Relaxed point defects in AgGeSiP3 (Cm)

Each is one defect in a periodic cell, named by the atoms that it adds and removes. Nearby atoms may have rearranged, and its site needn't be the most stable one. Unless it was free, the lattice is the bulk crystal's, which may come from another functional.

One interstitial Zn atom (Ag9Ge9P27Si9Zn, charge -2), loosely relaxed in r2SCAN:
55
Lattice="0 -11.2605 0 10.2995 0 5.0327 -8.8144 -5.6303 5.0559" pbc="T T T"
Ag 0.192 -7.468 0.241
P -0.641 -5.558 1.503
P -0.735 -1.814 1.514
P -0.716 -9.319 1.648
Zn 2.907 -7.734 1.59
Ge 3.141 -11.316 1.735
Ge 3.324 -3.827 1.682
P -3.749 -7.564 2.808
P 2.743 -5.784 2.794
P -3.775 -3.831 2.759
P -3.742 -11.238 2.875
P 2.544 -1.981 2.928
P 2.517 -9.491 3.034
Si 6.728 -11.231 3.315
Si 0.569 -5.746 3.33
Si 0.344 -1.985 3.404
Si 0.38 -9.599 3.504
P 6.112 -9.205 4.119
P -6.282 -13.233 4.435
P 6.44 -5.675 4.444
P -6.436 -9.466 4.569
P -0.052 -7.603 4.594
P -6.506 -5.683 4.564
P 0.001 -3.934 4.581
P 6.307 -1.864 4.583
P -0.185 -11.446 4.728
Ag -2.425 -4.062 4.712
Ag -2.503 -7.303 4.903
Ag 3.997 -5.621 4.864
Ag 3.828 -13.052 5.002
Ag 10.141 -11.07 5.046
Ag -2.756 -10.942 5.031
Ag 10.223 -3.608 5.006
Ag 3.83 -9.158 5.112
P -2.154 -13.058 6.101
P 3.273 -11.15 6.439
P 3.256 -3.821 6.374
Ge 7.273 -9.44 6.471
P -3.345 -5.635 6.533
P -3.206 -9.156 6.557
P 3.176 -7.345 6.568
Ge 7.348 -5.703 6.631
Ge 7.281 -13.13 6.73
Ge 0.906 -7.486 6.737
Ge 0.994 -3.763 6.733
Ge 1.015 -11.31 6.756
Ge -3.747 -14.481 6.966
P 0.224 -9.389 7.944
P 0.152 -5.614 7.971
P 0.602 -13.163 8.155
Si -1.629 -13.074 8.216
Si 4.355 -11.337 8.321
Si 4.314 -3.819 8.269
Si -1.995 -9.351 8.384
Si 4.349 -7.546 8.382

One interstitial Zn atom (Ag9Ge9P27Si9Zn, charge -1, atomic moments summing to 0.5 μB), loosely relaxed in r2SCAN:
55
Lattice="0 -11.2605 0 10.2995 0 5.0327 -8.8144 -5.6303 5.0559" pbc="T T T"
Ag 0.211 -7.426 0.189
P -0.634 -5.557 1.489
P -0.729 -1.819 1.488
P -0.717 -9.329 1.571
Zn 2.825 -7.684 1.597
Ge 3.137 -11.317 1.739
Ge 3.306 -3.82 1.663
P 2.723 -5.753 2.814
P -3.766 -3.82 2.766
P -3.761 -11.255 2.851
P -3.738 -7.511 2.855
P 2.544 -1.982 2.92
P 2.463 -9.484 3
Si 0.548 -5.736 3.336
Si 6.79 -11.251 3.367
Si 0.34 -1.993 3.382
Si 0.317 -9.597 3.478
P -6.239 -13.217 4.427
P 6.326 -9.271 4.432
P 6.425 -5.713 4.448
P -6.454 -9.458 4.55
P -0.084 -7.599 4.59
P -6.482 -5.683 4.557
P -0.018 -3.926 4.579
P 6.297 -1.901 4.568
P -0.224 -11.465 4.703
Ag -2.453 -3.996 4.753
Ag 3.991 -5.644 4.878
Ag 3.829 -13.081 4.991
Ag 10.172 -11.099 5.015
Ag -2.779 -10.935 5.013
Ag 3.889 -9.212 4.993
Ag -2.534 -7.211 4.985
P -2.134 -13.031 6.14
P 3.25 -11.166 6.396
P 3.263 -3.842 6.371
P -3.223 -9.137 6.539
P 3.205 -7.43 6.509
Ge 7.3 -9.395 6.638
Ge 7.363 -5.679 6.62
P -3.34 -5.507 6.621
Ge 7.293 -13.143 6.698
Ge 0.994 -11.336 6.725
Ge 0.926 -7.531 6.705
Ge 1.005 -3.787 6.713
Ge -3.782 -14.366 7.043
P 0.22 -9.42 7.919
P 0.195 -5.651 7.943
P 0.601 -13.194 8.129
Si -1.63 -13.133 8.261
Si 4.322 -11.321 8.284
Si 4.318 -3.817 8.263
Si -2 -9.389 8.353
Si 4.334 -7.551 8.36
Ag 1.396 -9.241 10.035

One interstitial Zn atom (Ag9Ge9P27Si9Zn, charge +1, atomic moments summing to 0.5 μB), loosely relaxed in r2SCAN:
55
Lattice="0 -11.2605 0 10.2995 0 5.0327 -8.8144 -5.6303 5.0559" pbc="T T T"
P -0.656 -5.551 1.51
P -0.668 -1.875 1.499
P -0.719 -9.328 1.579
P -3.683 -11.268 2.908
P 2.699 -9.417 2.851
P -3.683 -7.543 2.909
P 2.723 -5.633 2.907
P -3.642 -3.795 2.899
P 2.707 -1.924 2.916
Si 0.464 -9.442 3.431
Si 0.497 -5.682 3.351
Si 0.482 -1.931 3.352
P 6.331 -9.454 4.517
P -6.308 -13.209 4.557
P -0.012 -11.345 4.622
P -6.39 -9.431 4.597
P -0.008 -7.554 4.622
P -6.352 -5.691 4.567
P 6.368 -5.707 4.575
P -0.004 -3.823 4.595
P 6.354 -1.95 4.576
Ag -2.451 -14.884 5.001
Ag 3.911 -13.022 5.014
Ag 10.177 -11.282 5.025
Ag -2.459 -11.077 4.989
Ag 3.896 -9.252 4.989
Ag -2.463 -7.392 4.995
Ag 3.925 -5.525 5.005
Zn -7.404 -14.969 5.738
P -3.024 -13.043 6.486
P 3.279 -11.195 6.492
P -3.094 -9.302 6.529
P 3.277 -7.449 6.51
P -3.066 -5.565 6.495
P 3.286 -3.705 6.503
Ge -5.286 -13.084 6.731
Ge 1.007 -11.286 6.736
Ge -5.373 -9.395 6.725
Ge 7.258 -9.415 6.669
Ge 1.005 -7.544 6.74
Ge -5.328 -5.716 6.729
Ge 7.363 -5.669 6.705
Ge 1.009 -3.792 6.715
Ge 7.346 -1.897 6.712
P 0.283 -13.184 7.945
P 0.254 -5.667 7.939
P 0.261 -9.42 7.96
Si 4.446 -3.822 8.342
Si -1.944 -13.181 8.371
Si 4.411 -11.232 8.351
Si -1.965 -9.44 8.388
Si 4.4 -7.595 8.373
Si -1.968 -5.702 8.371
Ag 1.464 -12.883 10.023
Ag 1.466 -9.291 10.05

One interstitial Co atom (Ag9CoGe9P27Si9, charge +1), loosely relaxed in r2SCAN:
55
Lattice="0 -11.2605 0 10.2995 0 5.0327 -8.8144 -5.6303 5.0559" pbc="T T T"
Ag -0.011 -11.179 0.044
Ag 0.002 -3.786 0.025
P -0.642 -1.901 1.45
P -0.652 -9.363 1.531
P -0.682 -5.729 1.522
Co -0.626 -7.555 2.728
P -3.654 -11.281 2.91
P 2.811 -9.397 2.938
P -3.682 -7.507 2.9
P 2.784 -5.648 2.914
P -3.67 -3.749 2.91
P 2.741 -1.888 2.895
Si 0.518 -1.902 3.337
Si 0.623 -9.372 3.409
Si -5.897 -7.533 3.386
Si 0.593 -5.678 3.382
P 6.35 -9.435 4.54
P 6.336 -5.686 4.527
P -6.353 -13.18 4.613
P 0.022 -11.272 4.561
P -6.362 -9.439 4.622
P -6.367 -5.658 4.629
P 0.007 -3.804 4.56
P 6.355 -1.937 4.556
P -0.001 -7.523 4.766
Ag -2.439 -14.912 4.999
Ag 3.916 -13.014 5.008
Ag -2.428 -11.137 4.998
Ag -2.468 -7.386 4.971
Ag 3.921 -5.511 5.044
Ag 3.934 -9.25 5.08
P -3.055 -13.074 6.477
P 3.29 -11.21 6.523
P -3.066 -9.313 6.491
P -3.053 -5.579 6.499
P 3.289 -3.687 6.518
P 3.288 -7.434 6.557
Ge -5.33 -13.153 6.738
Ge 1.005 -11.28 6.711
Ge -5.335 -9.398 6.734
Ge 7.302 -9.398 6.684
Ge -5.329 -5.634 6.74
Ge 7.281 -5.62 6.673
Ge 1.006 -3.783 6.702
Ge 7.343 -1.887 6.689
Ge 1.032 -7.519 6.849
P 0.263 -13.179 7.919
P 0.275 -9.446 7.991
P 0.281 -5.631 8.004
Si -1.958 -13.181 8.355
Si 4.419 -11.293 8.388
Si -1.957 -9.429 8.363
Si -1.95 -5.677 8.379
Si 4.409 -3.78 8.389
Ag 1.5 -13.096 10.009

One interstitial Co atom (Ag9CoGe9P27Si9, charge -1), loosely relaxed in r2SCAN:
55
Lattice="0 -11.2605 0 10.2995 0 5.0327 -8.8144 -5.6303 5.0559" pbc="T T T"
Ag -0.001 -7.4 0.019
P -0.721 -9.328 1.492
P -0.659 -5.575 1.503
P -0.674 -1.85 1.502
Ge 3.423 -3.81 1.69
Ge -2.957 -1.919 1.71
Ge 3.346 -0.076 1.727
P -3.718 -11.267 2.848
P 2.608 -9.457 2.87
P -3.674 -7.512 2.928
P 2.719 -5.696 2.919
P 2.661 -1.982 2.938
P -3.68 -3.789 2.951
Si 0.425 -9.469 3.343
Si 0.483 -5.704 3.358
Si -5.911 -3.805 3.396
Si 0.44 -1.967 3.372
Si 6.872 -0.134 3.427
P 6.303 -9.491 4.452
P 6.366 -5.707 4.547
P -0.032 -11.35 4.603
P -6.382 -9.46 4.6
P -0.045 -7.58 4.602
P -6.409 -5.714 4.611
P -0.021 -3.848 4.626
P 6.358 -2.035 4.605
P -6.367 -13.204 4.656
Ag -2.443 -10.809 4.841
Ag 3.865 -9.32 4.931
Ag -2.429 -14.656 5.003
Ag 3.901 -13.087 5.025
Ag 10.255 -11.144 5.045
Ag 3.919 -5.543 5.029
Ag -2.504 -7.155 5.064
P -3.009 -12.711 6.424
P 3.28 -11.236 6.51
P -3.1 -9.162 6.537
P 3.294 -7.515 6.494
Ge 7.271 -9.374 6.637
P 3.272 -3.745 6.557
Ge 1 -11.332 6.724
Ge 1.009 -7.556 6.711
Ge 7.344 -5.642 6.708
P -3.165 -5.363 6.673
Ge -5.276 -13.16 6.766
Ge 0.987 -3.809 6.767
Co -3.507 -14.554 7.564
P 0.276 -9.44 7.94
P 0.29 -13.189 8.003
P 0.27 -5.714 7.98
Si -1.949 -13.147 8.326
Si 4.386 -11.341 8.385
Si -1.948 -9.465 8.39
Si 4.399 -7.56 8.377
Ag 1.465 -9.277 10.058

One interstitial Co atom (Ag9CoGe9P27Si9, atomic moments summing to 0.9 μB), relaxed in r2SCAN:
55
Lattice="0 -11.2605 0 10.2995 0 5.0327 -8.8144 -5.6303 5.0559" pbc="T T T"
Ag 0.007 -7.388 0.026
P -0.71 -9.321 1.488
P -0.645 -5.557 1.488
P -0.675 -1.835 1.504
Ge -2.933 -5.636 1.684
Ge 3.414 -3.793 1.675
Ge -2.949 -1.901 1.719
Ge 3.297 -0.085 1.716
P -3.705 -11.262 2.88
P 2.603 -9.441 2.882
P -3.673 -7.5 2.936
P 2.733 -5.705 2.889
P -3.687 -3.784 2.93
P 2.641 -1.975 2.946
Si 0.498 -5.694 3.341
Si 0.399 -9.435 3.361
Si 0.426 -1.952 3.378
Si 6.876 -0.128 3.45
P 6.35 -9.458 4.492
P -6.385 -13.208 4.592
P -0.047 -11.333 4.61
P -6.391 -9.447 4.591
P -0.048 -7.548 4.611
P -6.428 -5.71 4.596
P 6.387 -5.686 4.564
P -0.012 -3.852 4.617
P 6.353 -2.016 4.628
Ag -2.474 -10.848 4.919
Ag 3.895 -9.35 4.929
Ag -2.445 -14.892 5.02
Ag 3.892 -13.106 5.021
Ag 10.241 -11.139 5.037
Ag 3.931 -5.579 4.999
Ag -2.515 -7.121 5.09
P -2.976 -12.831 6.389
P 3.287 -11.24 6.491
P -3.107 -9.148 6.543
P 3.294 -7.519 6.482
P 3.273 -3.774 6.521
Ge -5.345 -13.207 6.704
Ge 1.01 -11.312 6.715
Ge 7.296 -9.363 6.68
Ge 1.009 -7.55 6.714
P -3.226 -5.38 6.74
Ge 0.994 -3.801 6.752
Co -3.501 -14.517 7.596
P 0.281 -9.43 7.944
P 0.335 -13.175 7.998
P 0.264 -5.696 7.969
Si -1.889 -13.114 8.331
Si 4.388 -11.317 8.369
Si -1.943 -9.439 8.394
Si 4.394 -7.555 8.367
Si 4.385 -3.818 8.391
Ag 1.463 -9.255 10.057

One interstitial Fe atom (Ag9FeGe9P27Si9, charge +2), loosely relaxed in r2SCAN:
55
Lattice="0 -11.2605 0 10.2995 0 5.0327 -8.8144 -5.6303 5.0559" pbc="T T T"
P -0.617 -1.882 1.424
P -0.558 -9.276 1.545
P -0.55 -5.737 1.493
Ge 3.382 -11.217 1.666
Ge -2.905 -9.33 1.668
Ge 3.302 -7.476 1.666
Fe 0.822 -7.491 2.324
P -3.598 -11.257 2.866
P -3.648 -7.502 2.924
P -3.629 -3.766 2.858
P 2.718 -1.881 2.886
P 2.633 -9.38 2.993
P 2.716 -5.568 2.958
Si 0.494 -1.937 3.325
Si 0.506 -5.521 3.399
Si 0.429 -9.522 3.485
P -6.319 -13.165 4.491
P -0.027 -7.581 4.541
P 6.357 -1.905 4.543
P -0.061 -11.413 4.624
P -6.362 -9.439 4.56
P 6.364 -9.393 4.581
P -6.394 -5.651 4.571
P 6.362 -5.642 4.557
P -0.079 -3.761 4.628
Ag -2.535 -14.947 5.029
Ag 3.916 -13.081 4.989
Ag 10.258 -11.146 5.047
Ag 3.93 -9.283 5.04
Ag -2.526 -11.278 5.057
Ag -2.454 -7.393 5.062
Ag 3.935 -5.582 5.052
P -3.212 -13.162 6.534
P 3.305 -11.243 6.45
P -3.059 -9.37 6.471
P 3.301 -7.469 6.522
P -3.135 -5.597 6.531
P 3.265 -3.72 6.464
Ge 1.01 -11.29 6.708
Ge -5.359 -9.36 6.683
Ge 1.009 -7.524 6.691
Ge 7.392 -5.662 6.685
Ge 0.986 -3.792 6.727
Ge 7.383 -1.879 6.657
P 0.208 -13.163 7.882
P 0.299 -9.411 7.933
P 0.267 -5.655 7.958
Si 4.467 -11.263 8.303
Si 4.435 -3.803 8.319
Si -2.008 -13.147 8.376
Si -1.928 -9.396 8.361
Si 4.418 -7.529 8.39
Si -1.958 -5.633 8.388
Ag 1.535 -13.052 9.846
Ag 1.481 -9.371 10.065

One interstitial Fe atom (Ag9FeGe9P27Si9, charge +4), loosely relaxed in r2SCAN:
55
Lattice="0 -11.2605 0 10.2995 0 5.0327 -8.8144 -5.6303 5.0559" pbc="T T T"
Ag -0.038 -3.687 0.084
Ag -0.063 -10.936 0.191
Ag -0.06 -7.748 0.189
P -0.642 -5.716 1.413
P -0.649 -1.76 1.426
P -0.807 -9.392 1.903
P 2.859 -9.379 2.63
P -3.764 -11.299 2.864
P -3.739 -7.509 2.901
P 2.749 -5.595 2.864
P -3.638 -3.77 2.881
P 2.746 -1.906 2.876
Si 6.83 -7.524 3.341
Si 0.51 -5.595 3.295
Si 0.508 -1.875 3.308
Si 6.824 -0.012 3.338
Fe -0.987 -9.406 4.011
Si 1.176 -9.371 3.959
P 6.177 -9.399 4.533
P -0.002 -3.756 4.536
P 6.32 -1.913 4.545
P -6.434 -13.198 4.559
P 0.093 -11.267 4.629
P -6.422 -9.419 4.552
P 0.122 -7.494 4.602
P 6.327 -5.65 4.563
P -6.444 -5.638 4.563
Ag -2.493 -11.33 4.942
Ag 3.64 -9.333 4.946
Ag -2.453 -14.986 5.005
Ag 3.876 -13.092 5.028
Ag -2.509 -7.497 5.027
Ag 3.878 -5.545 5.017
P -3.041 -13.138 6.444
P -2.978 -9.463 6.434
P -3.049 -5.65 6.447
P 3.188 -11.29 6.48
P 3.207 -7.45 6.477
P 3.252 -3.741 6.485
Ge -5.333 -13.037 6.619
Ge -5.341 -9.378 6.634
Ge -5.338 -5.727 6.628
Ge 0.942 -15.01 6.722
Ge 7.173 -9.394 6.68
Ge 7.341 -5.654 6.69
Ge 7.331 -1.878 6.672
Ge 0.914 -11.326 6.842
Ge 0.918 -7.441 6.829
P 0.299 -9.386 8.018
P 0.26 -13.217 8.086
P 0.258 -5.561 8.075
Si 4.432 -3.776 8.349
Si 4.331 -11.316 8.359
Si -1.917 -9.412 8.392
Si 4.345 -7.507 8.362

One interstitial Fe atom (Ag9FeGe9P27Si9, atomic moments summing to 2 μB), loosely relaxed in r2SCAN:
55
Lattice="0 -11.2605 0 10.2995 0 5.0327 -8.8144 -5.6303 5.0559" pbc="T T T"
Ag 0.037 -7.388 0.049
P -0.706 -9.318 1.504
P -0.649 -5.555 1.483
P -0.675 -1.829 1.5
Ge 3.406 -3.799 1.674
Ge -2.952 -1.906 1.709
Ge 3.285 -0.067 1.711
P -3.702 -11.271 2.882
P 2.554 -9.444 2.902
P -3.691 -7.5 2.927
P 2.729 -5.722 2.874
P -3.686 -3.79 2.919
P 2.643 -1.966 2.939
Si 0.5 -5.709 3.333
Si 0.368 -9.462 3.394
Si 0.426 -1.958 3.374
Si 6.847 -0.132 3.45
P 6.353 -9.493 4.529
P 6.382 -5.687 4.548
P -6.363 -13.219 4.594
P -0.064 -11.36 4.631
P -6.394 -9.45 4.588
P -0.058 -7.553 4.615
P -6.436 -5.706 4.589
P 0.009 -3.863 4.609
P 6.342 -2.026 4.619
Ag -2.493 -10.839 4.926
Ag 3.885 -9.296 4.95
Ag -2.422 -14.909 4.999
Ag 3.884 -13.074 5.02
Ag 10.234 -11.128 5.035
Ag 3.928 -5.55 4.977
Ag -2.521 -7.138 5.069
P -2.902 -12.844 6.381
P 3.301 -11.213 6.488
P 3.267 -7.478 6.49
P 3.277 -3.76 6.508
P -3.119 -9.149 6.551
Ge -5.331 -13.242 6.709
Ge 1.024 -11.31 6.721
Ge 7.307 -9.368 6.697
Ge 0.986 -7.543 6.725
Ge 7.36 -5.643 6.703
P -3.222 -5.394 6.709
Ge 1.002 -3.805 6.751
Fe -3.5 -14.519 7.64
P 0.277 -9.434 7.946
P 0.384 -13.177 8.013
P 0.24 -5.688 7.977
Si -1.832 -13.083 8.322
Si 4.393 -11.318 8.372
Si -1.944 -9.445 8.393
Si 4.379 -7.555 8.366
Si 4.387 -3.82 8.379
Ag 1.461 -9.247 10.056

One interstitial Fe atom (Ag9FeGe9P27Si9, charge -2, atomic moments summing to 1.7 μB), loosely relaxed in r2SCAN:
55
Lattice="0 -11.2605 0 10.2995 0 5.0327 -8.8144 -5.6303 5.0559" pbc="T T T"
Ag 0.1 -7.448 0.112
P -0.774 -9.351 1.537
P -0.62 -5.584 1.501
P -0.696 -1.859 1.526
Ge 3.373 -3.83 1.706
Ge -2.977 -1.908 1.71
Ge 3.265 -11.326 1.771
P -3.745 -11.25 2.841
P 2.789 -5.826 2.819
P 2.436 -9.454 2.892
P -3.697 -7.499 2.923
P -3.692 -3.799 2.911
P 2.584 -1.995 2.956
Si 0.572 -5.806 3.323
Si 0.314 -9.601 3.414
Si 0.388 -2.025 3.413
Si 6.833 -0.111 3.438
P 6.345 -9.444 4.43
P 6.429 -5.7 4.537
P -6.292 -13.197 4.614
P -6.396 -9.445 4.591
P -0.079 -7.629 4.596
P -6.438 -5.691 4.61
P 0.042 -3.963 4.599
P 6.339 -2.033 4.613
P -0.176 -11.46 4.684
Ag 3.897 -9.287 4.829
Ag -2.609 -10.689 4.889
Ag -2.363 -3.673 4.929
Ag 3.864 -13.116 5.033
Ag 3.954 -5.619 4.96
Ag 10.211 -11.145 5.053
Ag -2.526 -7.076 5.067
P -2.655 -12.777 6.242
P 3.3 -11.194 6.449
P 3.275 -7.54 6.484
P 3.29 -3.821 6.508
Ge 7.235 -9.36 6.621
P -3.162 -9.073 6.596
Ge -5.14 -13.398 6.707
Ge 1.026 -11.354 6.712
Ge 0.986 -7.565 6.698
Ge 7.375 -5.649 6.701
P -3.25 -5.343 6.719
Ge 1.007 -3.844 6.758
Fe -3.234 -14.485 7.487
P 0.269 -9.454 7.925
P 0.239 -5.726 7.977
P 0.461 -13.204 8.054
Si -1.748 -13.019 8.237
Si 4.362 -11.334 8.35
Si -1.948 -9.448 8.405
Si 4.369 -7.534 8.371
Si 4.382 -3.811 8.397
Ag 1.446 -9.264 10.048

One interstitial Fe atom (Ag9FeGe9P27Si9, charge -1, atomic moments summing to 1.1 μB), loosely relaxed in r2SCAN:
55
Lattice="0 -11.2605 0 10.2995 0 5.0327 -8.8144 -5.6303 5.0559" pbc="T T T"
Ag 0.06 -7.402 0.065
P -0.737 -9.329 1.5
P -0.629 -5.563 1.5
P -0.687 -1.842 1.517
Ge -2.966 -13.16 1.719
Ge 3.28 -11.338 1.737
Ge -2.927 -5.623 1.682
Ge 3.408 -3.81 1.696
P -3.718 -11.233 2.847
P 2.515 -9.465 2.892
P -3.682 -7.492 2.918
P 2.769 -5.762 2.863
P -3.693 -3.779 2.935
P 2.619 -1.989 2.952
Si 0.539 -5.735 3.337
Si 0.344 -9.495 3.385
Si 0.41 -1.982 3.394
Si 6.828 -0.147 3.461
P 6.292 -9.484 4.449
P -6.331 -13.199 4.632
P -0.095 -11.379 4.64
P -6.385 -9.435 4.599
P -0.063 -7.572 4.608
P -6.44 -5.697 4.603
P 6.404 -5.673 4.56
P 0.018 -3.896 4.611
P 6.337 -2.043 4.63
Ag -2.536 -10.776 4.899
Ag 3.861 -9.305 4.894
Ag -2.399 -14.911 4.987
Ag 3.869 -13.095 5.036
Ag 10.218 -11.142 5.036
Ag 3.94 -5.563 4.991
Ag -2.524 -7.074 5.075
P -2.825 -12.803 6.314
P 3.294 -11.211 6.496
P 3.281 -7.507 6.486
P 3.266 -3.777 6.533
Ge 7.267 -9.347 6.62
P -3.12 -9.107 6.566
Ge -5.242 -13.311 6.74
Ge 1.017 -11.325 6.727
Ge 0.996 -7.546 6.714
P -3.25 -5.348 6.739
Ge 0.985 -3.813 6.77
Fe -3.381 -14.474 7.57
P 0.278 -9.432 7.941
P 0.38 -13.179 8.04
P 0.224 -5.709 7.976
Si -1.84 -13.032 8.285
Si 4.386 -11.314 8.379
Si -1.942 -9.443 8.404
Si 4.386 -7.536 8.368
Si 4.379 -3.803 8.406
Ag 1.463 -9.252 10.059

One interstitial Fe atom (Ag9FeGe9P27Si9, charge +1, atomic moments summing to 1.4 μB), loosely relaxed in r2SCAN:
55
Lattice="0 -11.2605 0 10.2995 0 5.0327 -8.8144 -5.6303 5.0559" pbc="T T T"
P -0.631 -1.861 1.448
P -0.569 -9.327 1.541
P -0.562 -5.667 1.465
Ge 3.399 -11.214 1.678
Ge -2.901 -9.342 1.664
Ge 3.348 -7.477 1.662
Fe 0.913 -7.513 2.287
P -3.638 -11.248 2.857
P -3.654 -7.503 2.914
P 2.717 -5.563 2.939
P -3.632 -3.781 2.864
P 2.711 -1.877 2.872
P 2.643 -9.397 2.987
Si 6.796 -7.551 3.329
Si 0.491 -1.941 3.336
Si 0.508 -5.584 3.384
Si 0.452 -9.512 3.471
P -6.329 -13.165 4.509
P -0.063 -11.407 4.632
P -6.353 -9.416 4.57
P 6.364 -9.439 4.581
P -0.024 -7.588 4.607
P 6.367 -5.674 4.564
P -6.373 -5.647 4.579
P -0.055 -3.788 4.619
P 6.364 -1.927 4.557
Ag -2.51 -14.877 5.015
Ag 3.916 -13.062 4.975
Ag -2.527 -11.197 5.007
Ag 10.281 -11.155 5.029
Ag 3.93 -9.288 5.038
Ag -2.465 -7.353 5.028
Ag 3.932 -5.571 5.036
P -3.187 -13.104 6.531
P 3.27 -11.246 6.461
P -3.066 -9.333 6.474
P 3.28 -7.475 6.516
P -3.123 -5.557 6.517
P 3.272 -3.722 6.475
Ge 0.985 -11.298 6.721
Ge -5.354 -9.371 6.7
Ge 0.994 -7.552 6.726
Ge 7.402 -5.673 6.682
Ge 0.988 -3.804 6.727
Ge 7.373 -1.887 6.678
P 0.195 -13.18 7.888
P 0.274 -9.432 7.968
P 0.265 -5.67 7.966
Si 4.432 -11.264 8.312
Si 4.437 -3.796 8.327
Si -1.957 -9.42 8.359
Si 4.418 -7.521 8.375
Si -1.968 -5.665 8.369
Ag 1.509 -13.059 9.853
Ag 1.493 -9.327 10.065
